Relaxed structures: Fm-3m BaF2(111) on C2/c SrGeO3(10-1)

6 cells of BaF2(111) on 1 of SrGeO3(10-1), with [1-21] along [010]; the film is strained by +3.1% and −4.1% in the plane and +0.7% along its normal. The learned potential PET-MAD placed the film on the substrate, for up to three pairs of terminations. DFT then relaxed up to 6 Å on each side of the interface, with the rest of the substrate held and the rest of the film rigid, and the same atoms of each slab alone.

The interface (36 Ba, 72 F, 24 Ge, 72 O and 24 Sr atoms), relaxed in r2SCAN+rVV10:
228
Lattice="7.2284 0 0 0 13.4565 0 0 0 53.76" pbc="T T F"
O 2.701 3.587 6.726
O 0.887 10.297 6.728
Sr 1.647 1.735 7.872
Sr 1.971 8.466 7.875
Ge 3.21 4.61 7.966
Ge 0.399 11.334 7.966
O 4.993 4.684 8.254
O 5.847 11.419 8.263
O 2.81 6.244 8.368
O 0.81 12.968 8.356
O 6.716 2.321 8.494
O 4.133 9.049 8.489
Ge 6.03 3.668 9.289
Ge 4.813 10.395 9.292
Sr 5.494 0.265 9.417
O 2.51 3.733 9.435
Sr 5.349 6.991 9.413
O 1.106 10.461 9.433
O 2.961 1.074 10.034
O 0.655 7.802 10.034
O 6.78 4.888 10.243
O 4.06 11.611 10.246
O 5.05 2.774 10.523
O 5.793 9.5 10.524
Ge 3.271 2.663 10.642
Ge 0.344 9.392 10.641
Sr 1.723 5.704 10.907
Sr 1.89 12.432 10.906
O 4.278 6.532 11.48
O 6.565 13.261 11.479
O 2.931 3.456 12.123
O 0.683 10.186 12.121
Sr 5.456 4.34 12.626
Sr 5.387 11.068 12.626
Ge 6.877 0.681 12.921
Ge 3.966 7.41 12.921
O 1.442 0.591 13.072
O 2.172 7.319 13.072
O 0.438 5.17 13.263
O 3.176 11.898 13.263
O 6.527 2.285 13.414
O 4.316 9.014 13.414
Sr 1.807 3.048 14.225
Ge 1.121 6.412 14.225
O 4.713 6.412 14.225
Sr 1.807 9.776 14.225
Ge 2.493 13.14 14.225
O 6.129 13.14 14.225
O 4.316 3.811 15.037
O 6.527 10.539 15.037
O 3.176 0.926 15.188
O 0.438 7.654 15.188
O 2.172 5.506 15.378
O 1.442 12.234 15.378
Ge 3.966 5.415 15.53
Ge 6.877 12.143 15.53
Sr 5.387 1.756 15.825
Sr 5.456 8.484 15.825
O 0.677 2.599 16.363
O 2.937 9.327 16.363
O 4.291 6.315 16.961
O 6.552 13.043 16.961
Sr 1.841 0.43 17.499
Sr 1.773 7.158 17.499
Ge 0.352 3.499 17.794
Ge 3.263 10.227 17.794
O 5.786 3.408 17.946
O 5.057 10.136 17.946
O 4.052 1.26 18.136
O 6.79 7.988 18.136
O 0.702 5.103 18.287
O 2.913 11.831 18.287
O 1.099 2.502 19.098
Ge 4.736 2.502 19.098
Sr 5.421 5.866 19.098
O 2.515 9.23 19.098
Ge 6.107 9.23 19.098
Sr 5.421 12.594 19.098
O 2.913 6.628 19.91
O 0.702 13.357 19.91
O 4.052 3.744 20.061
O 6.79 10.472 20.061
O 5.786 1.595 20.251
O 5.057 8.323 20.251
Ge 0.352 1.504 20.403
Ge 3.263 8.233 20.403
Sr 1.841 4.574 20.698
Sr 1.773 11.302 20.698
O 6.649 5.427 21.177
O 4.285 12.145 21.237
O 0.669 2.415 21.819
O 2.935 9.096 21.853
Sr 5.346 3.281 22.343
Sr 5.458 10.068 22.325
Ge 6.955 6.35 22.588
Ge 3.913 13.064 22.647
O 2.14 12.923 22.791
O 1.486 6.258 22.908
O 4.296 1.222 23.044
O 6.534 7.966 22.959
O 3.097 4.026 23.084
O 0.465 10.743 23.058
O 6.158 5.381 23.876
Sr 1.681 1.893 23.973
Sr 1.745 8.705 24.02
Ge 1.067 12.071 23.982
O 4.632 12.085 23.981
Ge 2.441 5.261 24.078
O 0.14 13.346 24.593
O 6.491 2.799 24.714
O 4.145 9.527 24.878
O 3.273 6.378 25.054
Ge 6.813 4.408 25.234
Sr 5.347 7.477 25.164
O 2.067 11.243 25.229
O 1.38 4.39 25.252
Ge 3.851 11.183 25.303
Sr 5.358 0.817 25.386
F 2.963 0.694 25.601
F 0.421 7.67 25.784
O 6.184 5.077 26.68
O 4.435 11.787 26.815
F 4.398 2.581 27.144
F 0.317 0.724 27.436
F 4.494 7.526 27.433
Ba 3.418 5.122 27.723
F 0.669 9.628 27.788
Ba 2.883 0.646 28.164
Ba 3.119 9.575 28.278
Ba 6.698 11.81 28.261
Ba 6.607 2.891 28.405
Ba 6.873 7.342 28.358
F 1.936 3.088 28.908
F 2.122 7.136 29.031
F 1.99 11.862 29.15
F 5.358 0.592 29.155
F 5.525 9.612 29.232
F 5.514 5.134 29.291
F 2.988 0.675 30.879
F 3.07 5.084 30.932
F 3.038 9.578 30.887
F 6.67 11.862 30.89
F 6.673 2.847 30.957
F 6.72 7.361 30.96
Ba 5.476 0.616 31.827
Ba 1.92 2.912 31.798
Ba 1.941 7.305 31.804
Ba 5.519 9.598 31.846
Ba 1.89 11.849 31.828
Ba 5.485 5.124 31.87
F 0.74 0.627 32.734
F 4.354 2.87 32.734
F 0.74 5.113 32.734
F 4.354 7.356 32.734
F 0.74 9.598 32.734
F 4.354 11.841 32.734
F 5.476 0.629 34.504
F 1.862 2.872 34.504
F 5.476 5.115 34.504
F 1.862 7.357 34.504
F 5.476 9.6 34.504
F 1.862 11.843 34.504
Ba 0.699 0.629 35.408
Ba 4.313 2.872 35.408
Ba 0.699 5.114 35.408
Ba 4.313 7.357 35.408
Ba 0.699 9.6 35.408
Ba 4.313 11.843 35.408
F 3.15 0.627 36.312
F 6.764 2.87 36.312
F 3.15 5.113 36.312
F 6.764 7.356 36.312
F 3.15 9.598 36.312
F 6.764 11.841 36.312
F 0.657 0.629 38.082
F 4.271 2.872 38.082
F 0.657 5.115 38.082
F 4.271 7.357 38.082
F 0.657 9.6 38.082
F 4.271 11.843 38.082
Ba 3.108 0.629 38.987
Ba 6.722 2.872 38.987
Ba 3.108 5.114 38.987
Ba 6.722 7.357 38.987
Ba 3.108 9.6 38.987
Ba 6.722 11.843 38.987
F 5.559 0.627 39.891
F 1.945 2.87 39.891
F 5.559 5.113 39.891
F 1.945 7.356 39.891
F 5.559 9.598 39.891
F 1.945 11.841 39.891
F 3.066 0.629 41.661
F 6.68 2.872 41.661
F 3.066 5.115 41.661
F 6.68 7.357 41.661
F 3.066 9.6 41.661
F 6.68 11.843 41.661
Ba 5.524 0.629 42.578
Ba 1.91 2.871 42.578
Ba 5.524 5.114 42.578
Ba 1.91 7.357 42.578
Ba 5.524 9.6 42.578
Ba 1.91 11.842 42.578
F 0.755 0.629 43.506
F 4.369 2.871 43.506
F 0.755 5.114 43.506
F 4.369 7.357 43.506
F 0.755 9.6 43.506
F 4.369 11.842 43.506
F 5.494 0.625 45.225
F 1.879 2.868 45.225
F 5.494 5.111 45.225
F 1.879 7.354 45.225
F 5.494 9.596 45.225
F 1.879 11.839 45.225
Ba 0.714 0.623 46.154
Ba 4.328 2.866 46.154
Ba 0.714 5.109 46.154
Ba 4.328 7.351 46.154
Ba 0.714 9.594 46.154
Ba 4.328 11.837 46.154
F 3.158 0.626 47.002
F 6.772 2.869 47.002
F 3.158 5.111 47.002
F 6.772 7.354 47.002
F 3.158 9.597 47.002
F 6.772 11.839 47.002

The strained slab of Fm-3m BaF2(111) alone (36 Ba and 72 F atoms), relaxed in r2SCAN+rVV10:
108
Lattice="7.2284 0 0 0 13.4565 0 0 0 33.6" pbc="T T F"
F 0.649 0.63 6.999
F 4.265 2.871 6.999
F 0.65 5.117 6.999
F 4.267 7.361 6.999
F 0.652 9.602 7
F 4.265 11.845 6.997
Ba 3.09 0.626 7.843
Ba 6.704 2.869 7.846
Ba 3.09 5.113 7.847
Ba 6.705 7.356 7.845
Ba 3.092 9.599 7.844
Ba 6.704 11.842 7.848
F 5.542 0.628 8.776
F 1.929 2.872 8.773
F 5.541 5.113 8.773
F 1.929 7.356 8.774
F 5.545 9.603 8.773
F 1.929 11.843 8.774
F 3.054 0.631 10.491
F 6.669 2.873 10.492
F 3.055 5.115 10.493
F 6.667 7.359 10.491
F 3.054 9.602 10.491
F 6.669 11.844 10.493
Ba 5.51 0.628 11.42
Ba 1.895 2.87 11.419
Ba 5.51 5.114 11.42
Ba 1.895 7.358 11.421
Ba 5.509 9.599 11.42
Ba 1.895 11.842 11.419
F 0.744 0.63 12.335
F 4.358 2.873 12.335
F 0.744 5.115 12.335
F 4.358 7.358 12.335
F 0.744 9.601 12.335
F 4.358 11.844 12.335
F 5.479 0.632 14.105
F 1.865 2.874 14.105
F 5.479 5.117 14.105
F 1.865 7.36 14.105
F 5.479 9.603 14.105
F 1.865 11.845 14.105
Ba 0.702 0.631 15.009
Ba 4.316 2.874 15.009
Ba 0.702 5.117 15.009
Ba 4.316 7.36 15.009
Ba 0.702 9.602 15.009
Ba 4.316 11.845 15.009
F 3.153 0.63 15.914
F 6.768 2.873 15.914
F 3.153 5.115 15.914
F 6.768 7.358 15.914
F 3.153 9.601 15.914
F 6.768 11.844 15.914
F 0.66 0.632 17.683
F 4.275 2.874 17.683
F 0.66 5.117 17.683
F 4.275 7.36 17.683
F 0.66 9.603 17.683
F 4.275 11.845 17.683
Ba 3.112 0.631 18.588
Ba 6.726 2.874 18.588
Ba 3.112 5.117 18.588
Ba 6.726 7.36 18.588
Ba 3.112 9.602 18.588
Ba 6.726 11.845 18.588
F 5.563 0.63 19.492
F 1.949 2.873 19.492
F 5.563 5.115 19.492
F 1.949 7.358 19.492
F 5.563 9.601 19.492
F 1.949 11.844 19.492
F 3.07 0.632 21.262
F 6.684 2.874 21.262
F 3.07 5.117 21.262
F 6.684 7.36 21.262
F 3.07 9.603 21.262
F 6.684 11.845 21.262
Ba 5.528 0.631 22.179
Ba 1.914 2.874 22.179
Ba 5.528 5.117 22.179
Ba 1.914 7.359 22.179
Ba 5.528 9.602 22.179
Ba 1.914 11.845 22.179
F 0.759 0.631 23.107
F 4.373 2.874 23.107
F 0.759 5.117 23.107
F 4.373 7.359 23.107
F 0.759 9.602 23.107
F 4.373 11.845 23.107
F 5.497 0.628 24.826
F 1.883 2.871 24.826
F 5.497 5.113 24.826
F 1.883 7.356 24.826
F 5.497 9.599 24.826
F 1.883 11.842 24.826
Ba 0.718 0.625 25.755
Ba 4.332 2.868 25.755
Ba 0.718 5.111 25.755
Ba 4.332 7.354 25.755
Ba 0.718 9.596 25.755
Ba 4.332 11.839 25.755
F 3.162 0.628 26.603
F 6.776 2.871 26.603
F 3.162 5.114 26.603
F 6.776 7.356 26.603
F 3.162 9.599 26.603
F 6.776 11.842 26.603
